Relaxed crystal structures

Cd(NH2)I (Pmma), relaxed in optB86b-vdW:
{"group": "Pmma", "cell": {"a": 6.862, "b": 4.468, "c": 6.037}, "sites": [["Cd", "2a", 0, 0, 0], ["N", "2e", 0.25, 0, 0.2142], ["H", "4k", 0.25, 0.1828, 0.3183], ["I", "2f", 0.25, 0.5, 0.7338]]}

CdI2 (P63mc), relaxed in optB86b-vdW:
{"group": "P6_3mc", "cell": {"a": 4.253, "c": 13.718}, "sites": [["Cd", "2b", "1/3", "2/3", 0], ["I", "2a", 0, 0, 0.1262], ["I", "2b", "1/3", "2/3", 0.3739]]}

Cd(NH3)I2 (Cm), relaxed in optB86b-vdW:
{"group": "Cm", "cell": {"a": 6.734, "b": 6.412, "c": 7.572, "beta": 117.66}, "sites": [["Cd", "2a", 0, 0, 0], ["I", "2a", 0.5842, 0, 0.0185], ["I", "2a", 0.9062, 0, 0.6088], ["N", "2a", 0.2584, 0, 0.3218], ["H", "2a", 0.4203, 0, 0.3406], ["H", "4b", 0.2466, 0.1293, 0.3978]]}

Cd(NH3)I2 (R3m), relaxed in optB86b-vdW:
{"group": "R3m", "cell": {"a": 5.309, "c": 21.42}, "sites": [["Cd", "3a", 0, 0, 0], ["I", "3a", 0, 0, 0.6773], ["I", "3a", 0, 0, 0.8722], ["N", "3a", 0, 0, 0.1049], ["H", "9b", -0.1035, 0.1035, 0.1235]]}

Cd(NH3)I2 (R3m), relaxed in optB86b-vdW:
{"group": "R3m", "cell": {"a": 5.323, "c": 20.898}, "sites": [["Cd", "3a", 0, 0, 0], ["I", "3a", 0, 0, 0.3495], ["I", "3a", 0, 0, 0.8694], ["N", "3a", 0, 0, 0.1066], ["H", "9b", -0.1032, 0.1032, 0.1257]]}

Cd(NH3)I2 (Cm), relaxed in optB86b-vdW:
{"group": "Cm", "cell": {"a": 6.605, "b": 6.422, "c": 7.537, "beta": 115.93}, "sites": [["Cd", "2a", 0, 0, 0], ["I", "2a", 0.5709, 0, 0.0226], ["I", "2a", 0.8811, 0, 0.6058], ["N", "2a", 0.2377, 0, 0.3221], ["H", "2a", 0.1511, 0, 0.408], ["H", "4b", 0.3408, 0.1288, 0.3652]]}

Cd(NH2)I (Pmm2), relaxed in optB86b-vdW:
{"group": "Pmm2", "cell": {"a": 4.025, "b": 4.548, "c": 5.033}, "sites": [["Cd", "1a", 0, 0, 0], ["N", "1c", 0.5, 0, 0.1798], ["H", "2h", 0.5, 0.1777, 0.3073], ["I", "1b", 0, 0.5, 0.6395]]}

Cd(NH3)(NH2)I (Cm), relaxed in optB86b-vdW:
{"group": "Cm", "cell": {"a": 12.684, "b": 4.061, "c": 5.115, "beta": 107.02}, "sites": [["Cd", "2a", 0, 0, 0], ["N", "2a", 0.5139, 0, 0.1885], ["H", "2a", 0.5916, 0, 0.3272], ["H", "2a", 0.4607, 0, 0.3072], ["I", "2a", 0.8244, 0, 0.5039], ["N", "2a", 0.1681, 0, 0.8938], ["H", "2a", 0.2289, 0, 1.079], ["H", "4b", 0.1847, 0.1999, 0.7884]]}

Cd(NH2)I (Pmm2), relaxed in r2SCAN+rVV10:
{"group": "Pmm2", "cell": {"a": 4.037, "b": 4.566, "c": 4.939}, "sites": [["Cd", "1a", 0, 0, 0], ["N", "1c", 0.5, 0, 0.1748], ["H", "2h", 0.5, 0.1751, 0.3036], ["I", "1b", 0, 0.5, 0.6348]]}
